Relaxed structures: amorphous SiO2/HfO2 with an oxide layer of 75% Sm and 25% Dy

Each slab has the added oxide between SiO2 below and HfO2 above. Learned potentials melted, quenched and relaxed it. DFT then relaxed only its middle, for up to 12 steps.

A slab (Dy2Hf24O108Si24Sm6), relaxed in r2SCAN:
164
Lattice="10.5 0 0 0 10.5 0 0 0 29" pbc="T T F"
O 6.974 1.133 5.028
O 4.211 0.313 5.209
O 9.504 0.503 5.218
O 8.792 3.213 5.218
O 1.548 0.157 5.252
Si 8.408 1.641 5.617
O 10.424 8.464 5.746
Si 5.689 0.572 5.879
Si 2.854 0.858 5.924
O 9.564 5.928 5.866
Si 0.152 10.073 5.912
O 3.076 2.492 5.999
O 7.142 5.053 6.145
Si 8.686 4.574 6.163
O 6.045 9.573 6.373
Si 9.586 7.378 6.643
O 8.088 7.968 6.742
O 4.683 4.481 6.762
O 5.433 1.809 6.915
Si 4.251 2.934 7.061
Si 5.97 5.375 7.209
O 8.391 1.663 7.252
O 5.741 6.997 7.288
Si 6.633 8.383 7.286
O 2.651 0.529 7.535
O 0.215 10.229 7.547
O 0.504 2.255 7.59
O 9.149 4.119 7.657
Si 9.465 2.589 8.053
Si 1.196 0.878 8.168
O 10.138 7.206 8.177
O 3.826 2.789 8.601
O 6.43 4.784 8.644
O 6.766 9.087 8.728
O 5.457 0.734 9.344
O 9.274 2.425 9.617
O 1.031 1.086 9.785
Si 10.153 7.165 9.809
Si 4.512 1.927 9.854
Si 6.324 10.005 9.949
Si 6.124 4.49 10.178
O 8.591 6.974 10.304
O 0.626 5.967 10.393
O 5.603 2.987 10.471
O 0.24 8.511 10.537
Si 0.002 2.087 10.61
O 5.078 5.601 10.735
O 7.697 10.497 10.699
O 5.375 9.131 10.86
O 3.521 1.348 11.011
O 7.446 4.688 11.081
O 0.625 3.443 11.156
O 2.79 4.685 11.268
Si 1.219 4.888 11.463
Si 8.006 6.134 11.577
O 9.772 1.422 11.852
Si 8.516 0.408 12.035
Si 4.155 5.116 11.992
Si 0.403 9.062 12.08
O 1.781 9.956 12.159
O 9.34 5.688 12.35
Si 2.958 0.65 12.425
O 9.419 9.626 12.541
O 7.031 6.868 12.643
Sm 5.079 8.286 12.727
O 4.891 3.931 12.785
O 7.449 1.174 12.986
O 3.882 6.389 12.954
O 1.101 5.309 13.116
O 0.54 7.772 13.099
O 4.281 10.489 13.196
O 2.345 1.754 13.38
Si 10.326 6.347 13.435
Hf 6.203 2.656 13.519
O 6.284 8.817 14.635
O 7.079 3.953 14.693
O 9.492 6.25 14.792
O 5.244 1.874 15.03
Sm 2.866 6.208 14.975
Sm 7.21 6.744 15.016
O 3.572 8.733 15.081
O 3.617 4.225 15.302
Hf 5.017 10.227 15.251
Sm 2.497 2.381 15.48
O 0.613 10.117 15.56
O 8.545 1.014 15.812
Sm 9.302 3.871 15.84
O 0.335 2.133 16.012
O 5.076 6.231 16.118
Si 10.116 0.694 16.213
O 0.823 4.816 16.338
O 1.496 7.427 16.347
Dy 5.438 3.981 16.411
Hf 2.172 9.266 16.506
O 3.476 0.43 16.568
O 7.79 5.4 16.825
O 6.029 0.081 17.103
O 3.583 2.792 17.642
Hf 7.859 1.028 17.748
O 9.776 0.19 17.761
O 8.953 2.856 17.848
Hf 0.916 6.119 17.766
O 3.581 8.35 17.827
O 6.275 2.42 17.985
Hf 4.64 6.679 18.049
O 9.677 7.227 18.134
O 6.478 7.682 18.109
Hf 4.614 1.159 18.204
O 2.87 5.717 18.277
O 1.573 9.771 18.512
Hf 7.962 6.317 18.592
O 5.631 4.985 18.664
O 0.49 4.754 19.202
O 7.779 10.148 19.247
Dy 9.947 9.054 19.405
Sm 2.649 3.739 19.485
O 4.574 10.175 19.614
Hf 9.764 3.283 19.659
Hf 6.467 3.496 19.746
Hf 2.86 8.826 19.677
Hf 6.314 8.942 19.719
O 8.136 4.752 19.793
O 0.963 2.28 20.124
O 4.66 2.423 20.081
O 4.59 7.519 20.096
O 1.208 7.678 20.088
O 8.002 2.179 20.165
O 7.971 7.668 20.191
O 2.809 3.518 21.795
O 6.321 3.516 21.798
O 9.817 3.518 21.798
O 2.813 8.766 21.79
O 6.321 8.766 21.792
O 9.816 8.767 21.791
O 2.812 0.989 21.99
O 6.317 0.989 21.987
O 9.814 0.99 21.993
O 2.815 6.238 21.991
O 6.314 6.237 21.987
O 9.813 6.237 21.991
Hf 1.063 2.105 22.282
Hf 4.564 2.103 22.274
Hf 8.066 2.107 22.28
Hf 1.063 7.352 22.273
Hf 4.565 7.353 22.275
Hf 8.064 7.354 22.273
Hf 2.813 4.767 23.382
Hf 6.314 4.769 23.381
Hf 9.813 4.767 23.384
Hf 2.813 10.014 23.377
Hf 6.316 10.018 23.377
Hf 9.814 10.014 23.378
O 4.561 3.472 23.746
O 1.066 8.718 23.747
O 4.565 8.721 23.746
O 8.067 8.721 23.748
O 1.063 0.66 23.808
O 4.565 0.662 23.8
O 8.064 0.664 23.807
O 1.066 3.471 23.758
O 8.069 3.472 23.756
O 1.063 5.914 23.805
O 4.566 5.914 23.808
O 8.06 5.916 23.805

A slab (Dy2Hf24O108Si24Sm6), relaxed in r2SCAN:
164
Lattice="10.5 0 0 0 10.5 0 0 0 29" pbc="T T F"
O 3.003 5.303 5.137
O 2.218 7.992 5.171
O 0.328 6.162 5.37
O 0.389 10.054 5.407
O 3.007 0.001 5.7
O 3.948 2.685 5.691
Si 1.937 6.441 5.675
O 8.006 0.011 5.828
O 5.602 4.932 5.917
O 9.13 8.247 5.896
Si 1.809 9.397 5.933
Si 4.059 4.326 5.983
O 8.254 5.712 6.135
Si 9.542 6.713 6.248
Si 9.46 9.825 6.191
Si 3.913 1.186 6.41
O 5.473 0.71 6.566
Si 6.841 5.403 6.915
Si 6.946 0.243 7.072
O 2.064 6.485 7.301
O 3.537 4.511 7.464
O 1.465 8.93 7.495
O 6.519 6.773 7.738
O 9.767 10.467 7.681
O 10.076 6.903 7.775
O 3.166 1.264 7.855
O 6.835 9.361 7.942
O 7.665 1.368 8.023
O 7.048 4.171 7.97
Si 1.074 7.456 8.136
Si 9.141 1.09 8.697
Si 6.793 7.977 8.797
O 10.055 2.446 8.933
Si 3.428 4.28 9.05
O 2.074 3.425 9.301
Si 3.094 0.76 9.414
O 4.918 3.809 9.511
Si 6.514 4.066 9.491
O 3.477 9.668 9.458
O 1.291 7.471 9.718
O 8.07 7.665 9.747
O 5.502 8.026 9.758
O 1.518 0.956 9.874
Si 0.912 2.464 9.902
O 3.153 5.615 9.935
O 8.847 0.284 10.094
O 7.455 3.005 10.278
O 6.819 5.463 10.268
O 4.01 1.515 10.459
Si 4.394 8.891 10.533
Si 2.364 6.768 10.688
Si 7.93 6.458 10.828
O 9.425 5.819 11.098
O 3.436 7.787 11.313
O 0.65 2.996 11.424
Si 8.659 0.218 11.704
O 4.992 9.705 11.76
Si 7.477 2.796 11.893
O 1.48 6.328 11.995
O 7.375 1.199 12.063
O 7.385 6.947 12.285
O 10.014 0.691 12.354
Si 10.406 6.022 12.371
O 8.281 9.283 12.356
Sm 4.772 1.472 12.518
O 6.178 3.514 12.465
O 8.8 3.232 12.684
Si 10.418 3.117 12.884
O 9.835 7.287 13.229
Si 8.299 7.93 13.247
O 0.184 4.73 13.308
O 2.882 1.214 13.638
Sm 1.117 0.104 13.73
Sm 5.014 8.494 13.716
O 3.866 3.834 13.81
O 2.727 8.754 14.109
O 5.658 10.486 14.165
O 0.328 2.356 14.263
Sm 2.674 5.817 14.317
O 4.901 6.303 14.258
Hf 5.777 4.407 14.385
O 7.661 7.964 14.701
O 6.653 2.561 14.836
O 7.669 4.914 15.092
Sm 2.981 2.629 15.468
Hf 6.374 0.849 15.737
Si 2.413 8.758 15.743
Sm 8.833 2.952 15.81
O 1.863 4.546 15.889
O 1.664 7.334 15.917
O 8.381 0.536 16.032
O 1.412 10.112 16.01
O 4.84 4.365 16.247
Dy 8.076 6.455 16.434
O 4.569 1.323 16.453
O 3.806 9.004 16.531
O 9.483 4.442 17.413
Dy 0.906 5.705 17.462
O 9.742 7.203 17.516
O 7.082 2.2 17.558
O 6.272 6.749 17.638
O 6.265 10.157 17.558
O 2.534 1.818 17.71
O 9.885 1.844 17.752
Hf 4.704 5.483 17.846
O 3.01 6.415 17.92
Hf 4.266 0.062 17.995
Hf 0.982 0.478 17.955
Hf 8.195 0.339 18.083
O 10.009 9.785 18.438
O 2.341 9.671 18.654
O 4.574 3.9 19.06
O 1.146 4.102 19.141
Hf 9.714 3.24 19.226
Hf 6.426 2.811 19.326
Hf 2.96 7.865 19.344
Hf 6.355 7.941 19.339
Hf 9.618 7.986 19.318
O 7.872 9.207 19.33
Hf 2.722 2.855 19.394
O 4.676 9.055 19.366
O 7.906 4.033 19.568
O 4.52 1.403 19.663
O 1.03 7.079 19.671
O 1.082 1.524 19.805
O 8.064 1.45 19.811
O 4.665 6.59 19.813
O 8.065 6.76 19.824
O 2.818 2.623 21.443
O 6.315 2.623 21.44
O 9.816 2.625 21.44
O 2.818 7.87 21.427
O 6.322 7.874 21.426
O 9.825 7.871 21.424
O 2.82 0.096 21.631
O 6.318 0.097 21.634
O 9.821 0.097 21.628
O 2.821 5.341 21.626
O 6.32 5.344 21.619
O 9.82 5.343 21.624
Hf 1.07 1.212 21.922
Hf 4.569 1.213 21.927
Hf 8.07 1.213 21.924
Hf 1.071 6.458 21.907
Hf 4.57 6.46 21.905
Hf 8.07 6.462 21.905
Hf 2.82 3.876 23.025
Hf 6.319 3.879 23.02
Hf 9.818 3.877 23.022
Hf 2.819 9.119 23.015
Hf 6.32 9.121 23.016
Hf 9.822 9.12 23.012
O 1.065 2.578 23.397
O 4.571 2.581 23.4
O 8.067 2.583 23.396
O 1.07 5.021 23.44
O 4.571 5.025 23.441
O 8.067 5.027 23.439
O 1.07 7.822 23.382
O 4.573 7.828 23.378
O 8.072 7.829 23.378
O 1.07 10.265 23.444
O 4.566 10.268 23.449
O 8.073 10.269 23.445

A slab (Dy2Hf24O108Si24Sm6), relaxed in r2SCAN:
164
Lattice="10.5 0 0 0 10.5 0 0 0 29" pbc="T T F"
O 2.867 2.865 5.233
O 5.545 3.432 5.2
O 0.218 3.483 5.195
O 0.972 0.906 5.332
O 7.656 1.917 5.269
O 0.403 8.743 5.389
O 8.999 10.304 5.388
O 10.279 6.094 5.506
O 8.203 4.44 5.604
Si 1.363 2.436 5.722
Si 7.058 3.302 5.817
O 2.228 7.192 5.918
Si 0.024 10.211 5.91
Si 9.795 4.607 5.956
Si 7.805 0.562 6.133
Si 4.264 2.882 6.079
Si 0.621 7.326 6.129
O 6.435 10.212 6.129
O 4.045 9.175 6.379
O 4.459 1.349 6.608
Si 3.308 7.849 6.927
Si 5.028 10.358 6.912
O 4.31 6.599 7.217
O 1.403 2.57 7.344
O 4.238 3.925 7.337
O 6.815 3.069 7.388
O 0.079 10.281 7.547
O 10.083 4.404 7.567
O 8.265 0.832 7.679
O 2.075 5.135 7.749
O 0.199 7.421 7.713
Si 3.682 5.298 7.97
Si 1.043 3.939 8.143
O 2.537 8.238 8.316
O 5.268 10.115 8.491
Si 9.358 0.05 8.6
O 6.663 5.276 8.587
Si 6.748 3.688 8.851
Si 1.035 8.046 8.992
O 8.11 9.435 9.057
O 6.009 7.783 9.178
Si 6.489 9.316 9.296
O 4.266 5.644 9.475
Si 5.822 6.23 9.602
O 5.532 3.059 9.714
O 8.103 3.337 9.675
O 0.979 3.63 9.706
O 0.194 9.287 9.677
O 9.621 1.094 9.832
O 1.296 7.119 10.318
Si 8.868 2.313 10.605
O 6.329 9.803 10.865
Si 4.599 2.716 10.991
O 3.134 3.479 11.005
O 6.459 6.005 11.035
Si 1.386 3.008 11.172
O 4.44 1.179 11.256
O 1.525 1.431 11.398
O 7.798 1.511 11.603
O 9.933 2.968 11.584
Sm 0.182 10.265 11.713
Si 1.155 7.066 11.958
Si 7.316 10.439 12.017
O 5.164 3.537 12.332
O 10.165 6.462 12.301
O 8.56 9.469 12.259
Dy 7.808 6.829 12.363
O 1.416 3.964 12.514
O 2.467 6.305 12.551
Sm 4.385 9.934 12.551
O 1.328 8.577 12.671
Hf 3.364 4.556 12.896
O 5.889 7.932 12.886
O 6.368 0.331 13.256
O 7.817 4.867 13.329
Dy 9.967 4.412 13.455
Sm 6.937 2.754 13.577
O 3.165 0.52 14.174
Si 5.133 7.417 14.201
O 4.713 5.809 14.275
O 3.05 3.322 14.426
O 3.883 8.398 14.424
O 9.17 2.484 14.49
Si 3.492 1.876 14.984
O 5.162 2.131 15.079
O 10.214 5.728 15.108
Sm 1.845 8.959 15.146
O 0.216 10.464 15.177
O 6.23 7.535 15.454
Hf 9.502 1.23 15.922
O 7.623 0.589 16.034
Sm 5.844 5.475 16.292
O 2.887 1.651 16.503
O 7.265 3.694 16.484
Si 0.483 5.662 16.472
O 1.499 4.393 16.628
O 1.418 7.024 16.64
Hf 6.146 1.707 16.789
Sm 6.919 8.947 17.17
O 2.868 9.192 17.42
O 5.245 0.108 17.476
O 9.752 2.353 17.715
O 9.798 5.501 17.699
O 4.718 3.011 17.766
O 4.093 5.792 17.758
O 9.017 9.364 17.778
Hf 2.852 4.046 18.017
O 6.476 6.881 18.119
Hf 3.109 0.575 18.195
Hf 8.292 3.78 18.222
Hf 2.681 7.406 18.328
O 7.136 2.064 18.618
O 1.141 0.241 18.911
O 2.082 2.526 18.985
O 1.827 5.49 19.05
O 1.052 7.882 19.317
O 6.756 4.442 19.399
Hf 10.101 9.379 19.379
Hf 0.223 2.063 19.517
Hf 5.354 6.006 19.527
Hf 5.478 2.645 19.642
Hf 10.484 6.072 19.583
O 4.19 1.012 19.863
O 9.61 4.061 19.905
O 4.015 7.496 19.895
O 4.183 4.251 19.989
O 9.197 7.593 20.046
O 9.367 0.679 20.07
O 0.085 2.436 21.665
O 5.334 2.435 21.663
O 0.086 5.937 21.666
O 5.336 5.937 21.665
O 0.086 9.435 21.665
O 5.336 9.435 21.666
O 2.807 2.434 21.86
O 8.057 2.433 21.859
O 2.807 5.932 21.86
O 8.058 5.933 21.861
O 2.808 9.431 21.861
O 8.057 9.433 21.86
Hf 3.92 0.683 22.148
Hf 9.171 0.683 22.147
Hf 3.921 4.182 22.148
Hf 9.173 4.182 22.149
Hf 3.922 7.683 22.15
Hf 9.172 7.684 22.149
Hf 1.335 2.431 23.249
Hf 6.584 2.431 23.249
Hf 6.585 9.431 23.249
Hf 1.335 5.931 23.251
Hf 6.586 5.931 23.25
Hf 1.336 9.43 23.25
O 0.04 0.685 23.622
O 5.289 0.686 23.621
O 0.039 4.185 23.623
O 5.29 4.185 23.62
O 0.039 7.687 23.625
O 5.289 7.685 23.624
O 2.481 0.681 23.671
O 7.731 0.681 23.671
O 2.481 4.181 23.674
O 7.731 4.181 23.673
O 2.48 7.679 23.673
O 7.73 7.681 23.672

A slab (Dy2Hf24O108Si24Sm6), relaxed in r2SCAN:
164
Lattice="10.5 0 0 0 10.5 0 0 0 29" pbc="T T F"
O 1.528 5.65 5.121
O 10.086 7.745 5.22
O 2.357 2.89 5.322
O 7.409 8.107 5.308
O 4.692 8.739 5.261
O 2.846 0.21 5.369
O 0.362 1.265 5.396
O 3.949 4.829 5.746
O 2.122 8.178 5.74
Si 0.961 7.053 5.802
O 8.904 10.155 5.79
Si 1.901 1.433 5.884
Si 2.369 4.428 5.875
Si 8.849 8.543 5.941
O 8.444 2.309 6.021
O 6.804 4.389 6.034
Si 3.306 9.261 5.968
Si 5.981 8.136 6.072
Si 9.491 1.085 6.241
Si 5.364 5.053 6.515
O 5.612 6.641 6.555
Si 8.04 3.655 6.845
O 9.398 4.539 7.097
O 1.598 4.3 7.331
O 0.579 6.617 7.319
O 6.166 9.104 7.38
O 1.927 1.31 7.517
O 8.875 8.168 7.515
O 3.611 9.394 7.567
O 9.86 1.13 7.829
Si 0.256 5.11 7.835
O 5.057 4.369 7.946
O 7.438 3.297 8.322
Si 4.966 9.235 8.458
Si 0.757 1.27 8.633
O 5.268 0.141 9.115
Si 6.084 3.779 9.088
Si 8.867 8.047 9.152
O 0.339 5.202 9.405
O 4.658 8.015 9.514
O 1.01 0.064 9.63
O 0.513 2.584 9.585
O 8.499 6.525 9.596
O 7.713 9.058 9.74
O 5.37 2.598 9.888
O 10.203 8.464 10.017
O 6.614 4.857 10.181
Si 5.311 1.075 10.418
Si 0.174 3.941 10.38
Si 8.049 5.412 10.709
O 3.64 5.769 10.681
Si 0.216 9.815 10.822
O 9.131 4.122 10.883
Si 4.069 7.355 10.871
O 6.749 0.685 11.126
Si 7.734 9.933 11.104
O 4.082 0.741 11.337
O 9.259 10.476 11.345
O 1.315 4.183 11.5
O 2.709 8.04 11.477
Si 2.821 4.829 11.749
O 5.155 7.633 12.048
O 3.662 3.543 12.169
O 7.883 5.924 12.212
O 1.057 10.11 12.162
O 7.401 8.923 12.369
O 0.416 7.531 12.791
Si 1.99 7.446 12.897
Dy 3.185 10.257 12.939
O 2.438 5.845 12.974
Si 5.991 8.453 13.178
O 5.782 2.657 13.503
Si 4.197 2.9 13.599
Sm 8.929 7.442 13.673
O 5.339 9.812 13.731
Sm 7.685 4.083 13.824
Sm 10.049 0.621 13.853
O 2.757 8.266 14.048
O 3.431 1.545 14.091
O 8.271 2.031 14.056
O 6.466 7.465 14.357
O 9.461 5.428 14.499
O 3.755 4.111 14.599
O 0.799 2.118 14.722
Sm 1.252 4.266 14.651
Dy 6.541 1 14.909
O 8.481 10.036 15.041
O 0.766 9.768 15.443
O 6.4 4.796 15.57
O 1.215 6.209 15.757
O 8.599 7.556 15.969
O 5.261 2.247 16.293
Hf 6.538 6.584 16.271
Sm 2.066 1.18 16.429
Sm 2.203 8.144 16.37
Hf 4.536 4.023 16.48
O 2.289 3.601 16.584
Hf 9.9 6.064 16.552
O 9.56 4.065 16.668
Hf 9.444 9.475 16.771
O 4.738 6.316 17.01
O 3.486 9.854 17.345
O 0.211 7.936 17.555
O 0.134 0.412 17.657
O 7.768 5.907 17.774
O 7.786 9.99 17.765
O 0.355 5.448 18.335
O 3.893 4.311 18.4
Hf 8.911 3.846 18.532
O 2.243 1.918 18.618
O 7.611 2.395 18.631
Hf 1.859 3.865 18.554
O 2.669 7.659 18.953
O 0.025 2.922 19.231
O 5.442 7.786 19.232
Hf 3.943 9.403 19.21
Hf 7.454 0.612 19.377
Hf 4.179 6.107 19.373
Hf 0.627 0.966 19.513
Hf 0.625 7.018 19.523
Hf 7.486 6.752 19.659
O 9.243 7.697 19.7
O 5.621 10.41 19.906
O 9.28 0.129 20.041
O 8.832 5.136 20.045
O 2.223 5.314 20.022
O 5.889 5.335 20.023
O 2.181 10.156 20.006
O 3.972 6.445 21.648
O 0.47 1.196 21.651
O 3.971 1.195 21.653
O 7.474 1.197 21.653
O 0.473 6.444 21.651
O 7.472 6.447 21.651
O 0.476 3.919 21.847
O 3.974 3.918 21.848
O 7.474 3.92 21.846
O 0.478 9.17 21.849
O 3.974 9.168 21.849
O 7.474 9.17 21.847
Hf 2.225 5.033 22.135
Hf 5.724 5.034 22.134
Hf 9.225 5.033 22.133
Hf 2.227 10.283 22.138
Hf 5.724 10.284 22.138
Hf 9.226 10.283 22.136
Hf 0.475 2.447 23.236
Hf 3.975 2.448 23.238
Hf 7.475 2.448 23.236
Hf 0.476 7.697 23.235
Hf 3.974 7.696 23.235
Hf 7.473 7.697 23.235
O 2.222 1.155 23.608
O 5.724 1.155 23.608
O 9.225 1.151 23.608
O 2.226 6.404 23.605
O 5.723 6.404 23.605
O 9.223 6.402 23.605
O 2.225 3.596 23.665
O 5.725 3.595 23.662
O 9.225 3.593 23.659
O 2.225 8.845 23.667
O 5.724 8.845 23.663
O 9.225 8.841 23.659

A slab (Dy2Hf24O108Si24Sm6), relaxed in r2SCAN:
164
Lattice="10.5 0 0 0 10.5 0 0 0 29" pbc="T T F"
O 2.196 9.582 5.066
O 3.457 1.497 5.205
O 4.907 9.695 5.224
O 3.56 4.339 5.448
O 2.229 6.995 5.351
O 10.252 8.343 5.581
Si 3.481 10.419 5.636
Si 1.383 8.343 5.784
O 7.583 8.795 5.836
Si 3.714 2.834 6.135
Si 2.72 5.62 6.114
O 10.402 2.577 6.345
Si 6.082 9.27 6.301
O 9.355 0.16 6.421
O 1.267 4.969 6.435
Si 9.071 9.065 6.492
O 5.261 2.635 6.655
O 6.335 0.138 7.116
Si 0.986 3.529 7.109
Si 9.438 1.567 7.201
O 2.467 2.821 7.231
O 5.471 8.047 7.164
O 3.37 10.364 7.276
O 7.912 2.169 7.354
O 3.667 6.087 7.361
O 1.453 8.596 7.39
Si 6.341 1.71 7.471
O 9.073 8.654 8.08
Si 4.519 7.212 8.173
Si 2.511 9.425 8.294
O 0.241 3.894 8.482
O 10.253 1.353 8.595
O 9.43 6.233 8.821
O 3.45 8.221 8.884
O 6.055 1.73 9.095
O 5.401 6.481 9.273
Si 9.05 7.709 9.347
O 1.765 10.33 9.416
Si 10.105 4.929 9.535
Si 0.691 0.971 9.85
O 7.571 7.876 9.918
O 1.49 2.297 10.351
O 8.863 4.291 10.36
O 10.181 8.06 10.408
Si 6.281 7.085 10.49
O 0.851 4.929 10.646
Si 6.089 1.769 10.7
O 10.262 0.591 11.132
O 4.849 2.738 11.138
O 5.392 8.248 11.224
O 7.5 2.381 11.34
Si 1.176 3.509 11.381
O 5.965 0.331 11.513
O 6.743 5.953 11.465
Si 8.618 3.557 11.765
Si 0.135 7.857 11.945
O 1.695 7.795 12.096
O 10.243 3.136 12.215
Si 5.612 9.416 12.308
O 2.487 3.502 12.391
Si 4.097 3.042 12.565
Si 9.964 0.204 12.674
O 9.876 6.613 12.692
O 9.945 9.114 12.727
O 7.97 4.115 13.127
O 8.438 0.616 13.213
O 6.97 8.873 13.206
O 4.394 9.475 13.347
O 4.325 1.707 13.438
O 5.052 4.067 13.412
Dy 6.707 6.245 13.516
O 0.471 0.668 13.867
Sm 6.658 2.341 13.883
O 4.67 6.5 13.902
Sm 2.914 7.729 13.906
Si 7.707 9.97 14.234
Si 10.232 6.357 14.298
O 0.757 5.129 14.423
Sm 0.683 2.946 14.73
O 6.464 0.269 14.887
O 8.744 6.051 14.902
O 0.41 7.695 14.978
Sm 4.099 0.396 15.224
O 8.842 9.502 15.243
Dy 4.312 4.805 15.437
O 2.808 2.822 15.509
O 2.375 9.442 15.49
Hf 0.342 9.772 15.565
O 9.155 3.058 15.759
O 6.335 3.196 15.887
O 6.239 5.806 15.956
O 3.032 6.569 15.999
Hf 7.886 4.648 16.14
O 0.427 1.076 16.651
O 4.53 1.16 17.377
Hf 2.579 7.693 17.485
O 4.272 8.999 17.483
O 7.758 1.079 17.637
O 8.38 6.036 17.597
O 0.626 8.956 17.573
Hf 9.52 2.207 17.716
Sm 2.63 2.536 17.711
O 0.596 3.604 17.719
O 4.517 3.876 17.714
Sm 6.057 7.468 17.652
Hf 6.108 2.33 17.947
O 7.864 3.596 17.915
O 7.997 8.7 17.892
O 1.009 6.46 18.174
Hf 9.667 7.489 18.279
O 3.866 6.571 18.521
O 2.499 0.769 19.123
O 9.733 0.776 19.207
Hf 4.345 10.148 19.17
Hf 7.779 10.195 19.212
Hf 0.694 4.817 19.327
O 6.266 6.04 19.346
Hf 0.902 10.109 19.339
O 6.018 0.862 19.405
Hf 4.509 4.949 19.375
Hf 7.926 4.941 19.414
O 2.579 3.959 19.691
O 2.554 8.783 19.679
O 6.025 8.875 19.688
O 6.108 3.511 19.773
O 9.588 3.525 19.78
O 9.572 6.125 19.785
O 9.677 8.794 19.819
O 0.842 4.732 21.436
O 4.342 4.73 21.438
O 7.844 4.732 21.437
O 0.842 9.98 21.418
O 4.339 9.979 21.418
O 7.841 9.979 21.42
O 0.844 2.209 21.627
O 4.347 2.206 21.627
O 7.846 2.208 21.628
O 0.843 7.453 21.619
O 4.344 7.454 21.621
O 7.843 7.453 21.62
Hf 2.595 3.322 21.923
Hf 6.095 3.322 21.924
Hf 9.594 3.324 21.923
Hf 2.593 8.571 21.903
Hf 6.094 8.57 21.903
Hf 9.594 8.569 21.903
Hf 0.844 0.734 23.006
Hf 4.345 0.732 23.006
Hf 7.845 0.734 23.007
Hf 0.843 5.99 23.016
Hf 4.343 5.991 23.017
Hf 7.843 5.99 23.017
O 2.595 1.884 23.442
O 6.096 1.883 23.445
O 9.595 1.882 23.445
O 2.591 4.698 23.392
O 6.093 4.699 23.391
O 9.592 4.698 23.392
O 2.592 7.14 23.436
O 6.093 7.14 23.438
O 9.593 7.139 23.438
O 2.595 9.945 23.371
O 6.092 9.945 23.37
O 9.596 9.943 23.371

A slab (Dy2Hf24O108Si24Sm6), relaxed in r2SCAN:
164
Lattice="10.5 0 0 0 10.5 0 0 0 30" pbc="T T F"
O 2.8 1.732 5.413
O 3.78 4.45 5.507
O 2.109 9.531 5.646
O 5.702 6.305 5.762
O 2.849 6.98 5.839
Si 3.501 2.99 6.196
Si 4.111 5.93 6.157
O 8.087 7.658 6.232
Si 2.239 0.499 6.344
O 0.204 7.961 6.544
Si 1.842 8.138 6.488
O 8.111 5.045 6.634
Si 7.133 6.383 6.634
O 4.866 2.257 6.686
O 9.102 10.183 6.749
O 0.777 1.049 6.771
Si 9.228 8.556 7.002
O 8.94 2.442 7.059
Si 9.775 1.052 7.358
O 2.535 3.349 7.46
O 3.264 0.193 7.625
Si 8.142 3.76 7.66
O 4.159 5.885 7.781
O 6.579 3.515 7.938
O 2.259 8.384 8.056
Si 5.511 2.351 8.16
O 6.653 6.576 8.176
O 4.837 8.443 8.19
Si 3.508 9.333 8.519
Si 5.133 6.892 8.625
O 8.918 8.432 8.592
O 6.283 1.079 8.806
O 9.939 0.973 8.978
Si 2.794 3.078 9.03
O 4.367 2.756 9.229
O 8.663 4.085 9.17
O 1.898 1.729 9.478
Si 0.658 0.801 9.982
Si 9.362 9.11 10.023
O 0.491 9.662 10.037
O 3.455 9.752 10.059
Si 7.017 0.858 10.25
O 2.437 4.153 10.21
O 4.972 6.683 10.205
O 8.259 10.307 10.309
O 7.273 2.407 10.647
Si 7.905 3.908 10.642
O 7.061 5.287 10.72
O 5.972 0.134 11.249
O 9.406 8.023 11.17
Si 6.158 6.473 11.35
O 0.335 1.24 11.52
O 6.768 8.007 11.536
Si 3.187 9.174 11.529
O 2.505 7.744 11.605
Si 2.021 4.02 11.795
O 0.435 4.453 11.787
O 8.603 3.839 12.1
Sm 0.485 6.937 12.11
Si 6.093 9.329 12.206
O 2.352 2.543 12.419
O 4.524 8.885 12.409
O 2.453 10.345 12.408
Si 1.508 1.179 12.635
O 5.569 6.033 12.747
O 2.555 5.048 12.891
Si 9.814 4.272 13.05
Dy 3.754 6.751 13.435
O 6.645 9.778 13.63
O 9.675 5.772 13.667
O 1.042 0.872 14.132
O 1.124 7.839 14.052
O 10.371 3.267 14.158
O 7.651 1.565 14.582
Si 6.649 0.356 14.898
Dy 2.143 9.552 14.904
O 4 8.301 15.066
O 5.156 0.744 15.445
Sm 9.669 1.309 15.407
O 3.502 5.826 15.539
Sm 1.83 4.033 15.576
Sm 9.999 7.101 15.585
O 7.415 9.951 16.045
O 0.174 9.409 16.127
Si 3.756 7.244 16.29
O 0.74 5.618 16.561
O 0.395 2.524 16.8
O 2.316 7.788 16.908
O 2.439 0.177 16.977
O 3.086 2.777 17.118
Hf 4.512 1.178 17.346
O 8.413 7.589 17.315
O 4.997 7.322 17.353
Hf 6.643 8.904 17.542
Hf 1.213 9.299 17.799
O 6.187 1.908 18.06
O 4.947 9.866 18.111
Hf 1.593 1.866 18.225
Sm 1.528 6.247 18.749
O 0.327 0.288 18.863
O 7.178 5.378 18.904
O 10.015 5.315 19.015
O 3.562 5.423 18.987
O 7.407 10.143 18.991
O 0.18 8.132 19.137
Hf 8.601 6.784 19.159
O 3.364 1.225 19.321
O 6.662 7.727 19.296
O 2.94 8.304 19.416
Hf 4.713 7.01 19.49
Hf 6.959 1.571 19.824
O 1.244 3.08 19.772
O 8.395 3.013 20.264
Hf 3.592 9.947 20.44
O 5.639 2.99 20.455
Sm 3.468 3.768 20.488
Hf 10.255 4.196 20.621
Hf 6.92 4.516 20.6
Hf 10.228 9.699 20.582
O 8.74 8.235 20.723
Hf 6.914 9.166 20.743
O 4.981 8.437 20.929
O 5.539 0.383 20.975
O 1.472 5.391 21.02
O 5.207 5.658 21.044
O 8.596 0.336 21.09
O 8.666 5.564 21.147
O 1.662 10.394 21.11
O 3.423 4.364 22.737
O 6.923 4.363 22.739
O 10.422 4.365 22.74
O 3.423 9.612 22.738
O 6.922 9.613 22.738
O 10.421 9.614 22.737
O 3.423 1.64 22.933
O 6.923 1.64 22.935
O 10.423 1.641 22.934
O 3.423 6.89 22.935
O 6.924 6.89 22.934
O 10.424 6.892 22.931
Hf 1.672 0.528 23.219
Hf 5.173 0.527 23.222
Hf 8.672 0.529 23.222
Hf 1.672 5.778 23.222
Hf 5.173 5.778 23.222
Hf 8.674 5.777 23.222
Hf 3.423 3.114 24.321
Hf 6.923 3.115 24.323
Hf 10.423 3.114 24.323
Hf 3.423 8.364 24.322
Hf 6.924 8.363 24.322
Hf 10.423 8.363 24.32
O 1.672 1.967 24.745
O 5.173 1.967 24.746
O 8.673 1.969 24.747
O 1.676 4.408 24.695
O 5.169 4.408 24.695
O 8.67 4.41 24.697
O 1.672 7.217 24.747
O 5.174 7.217 24.747
O 8.675 7.217 24.747
O 1.671 9.658 24.693
O 5.172 9.658 24.695
O 8.672 9.658 24.695
